Relaxed structures: BaTi on amorphous HfO2

The learned potential PET-MAD made the oxide and the electrode by melting and quenching. DFT then relaxed the atoms toward forces of 0.1 eV/Å.

A periodic stack of oxide and electrode (Ba15Hf42O84Ti15), relaxed in r2SCAN:
156
Lattice="10.5 0 0 0 10.5 0 0 0 26.6939" pbc="T T T"
O 5.395 3.967 0.029
O 2.712 8.184 0.244
Hf 0.917 1.205 0.542
Hf 4.679 5.947 0.466
O 9.059 1.024 0.624
O 9.038 7.675 0.7
O 7.191 9.525 0.688
Hf 7.684 4.049 0.755
O 6.799 5.856 0.965
O 0.342 9.634 1.023
Hf 3.697 3.056 1.081
O 5.023 1.166 1.253
Hf 0.842 7.613 1.264
O 1.627 3.376 1.505
O 5.099 7.699 1.482
Hf 3.904 9.502 1.474
Hf 7.137 7.783 1.64
O 2.412 0.31 1.73
O 6.979 2.662 2.115
O 9.34 3.7 2.095
O 4.238 4.897 2.17
O 0.549 5.959 2.522
O 0.283 1.418 2.555
Hf 8.749 1.697 2.551
O 2.392 8.292 2.784
O 3.858 2.565 3.076
O 10.299 8.365 3.069
O 7.507 0.283 3.17
Hf 0.594 3.954 3.226
Hf 0.944 10.071 3.215
Hf 5.644 1.368 3.317
O 4.779 9.961 3.321
O 7.262 8.192 3.553
O 7.795 5.74 3.969
Hf 4.266 4.292 4.111
Hf 9.709 6.801 4.183
O 2.345 4.965 4.252
Hf 2.697 7.043 4.345
O 8.73 2.35 4.52
O 6.055 3.299 4.635
O 4.756 6.25 4.579
O 9.954 10.468 4.633
O 2.31 10.396 4.686
O 9.983 4.842 4.765
O 0.99 2.664 4.854
Hf 7.939 9.779 4.943
Hf 6.618 6.904 5.194
Hf 8.011 4.095 5.275
O 0.935 7.024 5.308
O 6.331 0.619 5.359
Hf 4.461 9.835 5.355
Hf 2.526 1.632 5.649
O 8.735 7.896 5.575
O 3.312 8.216 5.764
O 3.687 3.33 6.01
O 6.178 8.735 6
Hf 9.816 1.619 6.116
Hf 5.382 2.158 6.322
O 7.128 5.517 6.517
O 8.647 0.114 6.791
Ba 1.163 4.7 6.791
O 4.078 0.604 6.928
O 9.296 3.413 6.915
Ba 0.713 9.013 6.944
O 1.091 1.183 7.004
Ba 6.763 9.936 8.436
Ba 7.569 4.231 8.727
Ba 10.28 0.248 11.247
Ba 2.735 7.326 11.38
Ba 4.44 3.426 12.114
Ba 8.048 6.489 12.659
Ti 1.349 5.744 14.139
Ti 0.286 8.261 14.074
Ba 2.614 0.125 14.408
Ba 7.18 10.264 14.499
Ti 4.397 6.753 14.604
Ba 10.019 2.842 14.894
Ti 3.379 4.256 15.171
Ti 6.027 4.713 15.347
Ti 9.941 6.494 15.839
Ti 6.664 7.034 16.06
Ti 2.122 7.627 16.055
Ti 10.287 9.103 16.47
Ti 4.549 8.603 16.65
Ti 1.47 4.987 16.838
Ti 4.3 5.862 17.177
Ba 4.382 2.168 17.697
Ti 2.06 9.648 18.062
Ti 0.629 7.211 18.335
Ba 8.176 5.021 18.594
Ba 9.796 1.791 19.141
Ba 7.104 8.705 19.077
Ti 3.396 7.509 19.162
O 1.405 0.441 19.641
Hf 2.162 4.86 19.926
O 9.862 7.284 19.905
O 4.12 0.992 20.091
O 9.281 9.999 20.383
Hf 0.721 9.127 20.485
O 3.759 3.749 20.57
O 6.364 3.772 20.569
O 4.813 7.739 20.554
O 1.066 3.087 20.72
Hf 5.056 5.44 20.676
Hf 2.401 1.544 21.105
O 7.872 1.778 21.221
Hf 5.693 1.857 21.239
O 9.411 4.692 21.24
O 6.162 10.327 21.283
Hf 4.245 9.492 21.434
O 7.132 6.043 21.557
Hf 9.174 6.883 21.752
O 2.138 9.981 21.876
O 1.82 5.335 22.019
Hf 8.234 10.378 21.96
Hf 7.709 4.001 22.198
O 0.053 8.323 22.266
O 7.758 8.331 22.36
O 4.051 1.24 22.49
Hf 0.434 3.925 22.587
O 4.574 5.926 22.566
O 1.606 2.195 23.022
O 6.346 2.595 23.005
O 9.744 0.37 23.172
O 4.847 8.649 23.279
O 9.203 3.114 23.421
Hf 6.274 7.069 23.351
O 9.612 5.93 23.475
Hf 2.908 5.673 23.75
Hf 0.743 9.502 23.806
O 6.848 4.976 23.864
O 2.166 7.581 24.038
O 3.851 3.754 24.16
Hf 3.139 1.737 24.299
O 1.292 4.542 24.425
O 2.566 10.233 24.54
Hf 5.76 3.505 24.699
Hf 9.195 1.741 24.9
O 7.353 7.352 24.997
Hf 3.635 8.546 25.034
O 9.982 8.457 24.994
O 7.857 0.149 25.093
O 5.067 1.554 25.052
O 4.541 6.623 25.149
Hf 9.165 6.578 25.304
O 0.156 0.308 25.465
O 7.434 2.648 25.86
O 0.055 2.708 26.05
Hf 6.248 0.616 26.342
O 2.641 2.022 26.294
O 9.136 4.835 26.307
O 4.797 9.685 26.287
Hf 0.958 4.479 26.413
O 0.598 6.445 26.364
Hf 9.101 9.582 26.491
O 2.957 4.912 26.642

A periodic stack of oxide and electrode (Ba15Hf42O84Ti15), relaxed in r2SCAN:
156
Lattice="10.5 0 0 0 10.5 0 0 0 26.0167" pbc="T T T"
Hf 5.622 6.202 0.238
Hf 8.617 9.207 0.38
Hf 6.015 1.525 0.459
O 2.249 10.495 0.52
O 10.135 7.916 0.698
O 4.737 10.233 0.886
O 7.108 8.059 1.008
O 1.608 5.128 1.127
O 2.252 2.564 1.305
O 2.045 7.866 1.306
O 7.141 5.305 1.364
O 4.354 4.761 1.535
O 7.277 0.264 1.65
O 4.666 7.608 1.624
O 10.335 1.956 1.651
O 9.588 4.655 1.701
Hf 3.243 0.691 2.246
O 4.951 2.036 2.184
Hf 3.104 6.325 2.232
Hf 5.952 9.149 2.222
Hf 0.743 3.697 2.415
O 9.268 9.534 2.486
Hf 0.477 8.311 2.663
Hf 8.88 1.176 2.925
O 1.717 9.938 2.957
O 7.988 2.9 3.199
Hf 8.032 4.907 3.197
Hf 4.531 3.524 3.426
O 2.608 4.381 3.404
O 4.396 9.875 3.411
O 1.336 6.659 3.465
O 5.952 4.844 3.717
O 9.015 6.858 3.682
O 6.482 8.359 3.992
O 2.828 1.671 4.081
O 3.765 6.869 4.247
O 10.392 1.486 4.287
O 10.403 4.348 4.305
Hf 8.439 8.71 4.482
O 7.932 0.24 4.568
O 0.032 9.032 4.676
Hf 1.389 0.015 4.875
Hf 2.249 5.646 5.054
O 5.213 2.346 5.176
Hf 4.557 8.767 5.161
O 7.813 5.083 5.323
O 4.02 4.516 5.617
Hf 5.799 5.521 5.742
Hf 9.602 6.117 5.728
O 2.839 9.505 5.82
Hf 6.714 1.198 5.909
Hf 10.45 2.88 5.857
Hf 3.248 2.529 6.111
O 1.737 3.91 6.227
O 8.518 7.803 6.217
O 5.742 10.022 6.239
O 1.427 1.391 6.437
O 8.536 2.281 6.4
O 0.985 6.457 6.351
O 5.29 7.293 6.402
Ti 8.175 4.168 7.41
O 6.337 4.893 7.528
O 3.668 2.248 7.951
Ba 6.897 8.276 8.074
Ti 8.457 1.84 8.329
Ba 1.017 5.054 8.559
Ba 2.033 0.488 8.867
Ba 5.195 3.69 9.41
Ba 6.309 0.434 11.256
Ba 9.439 3.33 11.485
Ba 9.618 8.211 11.489
Ti 1.046 0.477 12.779
Ti 3.126 1.819 12.936
Ti 3.186 9.702 13.111
Ba 2.11 5.811 13.442
Ti 9.201 0.506 13.52
Ba 5.587 7.886 14.139
Ti 5.383 0.564 14.256
Ba 5.357 3.557 14.401
Ti 0.501 2.479 14.542
Ti 0.449 9.005 14.657
Ti 2.425 0.592 15.243
Ti 8.139 1.9 15.193
Ti 8.195 9.551 15.291
Ba 8.829 5.886 15.483
Ti 10.251 0.532 16.23
Ba 2.954 7.801 17.547
Ti 9.794 8.707 17.482
Ba 6.655 0.355 17.925
Ba 0.597 3.814 18.293
Ba 5.297 4.144 18.487
O 0.732 8.481 18.807
Ti 7.769 7.446 18.877
Hf 1.151 10.442 19.133
O 3.103 9.919 19.189
O 6.678 6.005 19.553
O 3.138 4.02 19.737
O 1.051 5.877 19.745
O 3.987 6.76 19.766
O 6.162 8.928 19.957
O 9.264 3.341 20.147
O 7.751 0.933 20.229
O 4.796 1.562 20.213
O 1.181 1.796 20.15
Hf 10.336 7.394 20.329
Hf 4.459 10.037 20.647
O 10.182 10.157 20.591
Hf 8.208 4.935 20.691
O 6.493 3.687 20.783
Hf 2.64 5.818 20.937
Hf 9.671 1.587 21.034
Hf 2.94 2.552 20.991
Hf 5.622 7.051 21.047
Hf 8.108 9.37 21.018
Hf 6.469 1.838 21.546
O 1.651 7.519 21.75
O 2.957 0.448 21.889
O 1.856 4.025 22.006
O 4.141 8.493 21.969
O 4.45 5.639 22.099
O 9.461 8.132 22.125
O 7.015 5.776 22.235
O 5.654 0.153 22.341
O 9.59 5.334 22.252
O 6.865 8.232 22.401
O 8.331 0.623 22.532
O 4.333 2.766 22.626
O 10.082 2.397 22.815
Hf 2.355 9.076 22.903
Hf 5.684 4.472 23.201
O 7.047 2.883 23.268
Hf 8.431 6.888 23.348
Hf 0.379 4.206 23.438
Hf 3.383 1.328 23.886
Hf 6.075 9.323 23.897
O 1.572 0.249 24.002
Hf 8.523 1.728 24.242
O 4.001 9.898 24.275
O 1.815 5.141 24.567
O 2.061 8.046 24.625
O 8.042 8.467 24.599
O 1.986 2.646 24.68
O 7.146 5.606 24.757
O 9.812 5.921 24.795
O 4.748 4.817 24.929
O 6.853 0.382 24.953
O 5.192 7.835 25.027
O 9.838 3.249 25.062
O 4.43 2.188 25.425
O 9.577 0.417 25.513
Hf 1.095 6.665 25.744
Hf 0.922 1.302 25.866
O 7.481 2.795 25.949
Hf 3.076 4.084 25.886
Hf 8.505 4.59 25.981
Hf 3.528 8.678 25.997
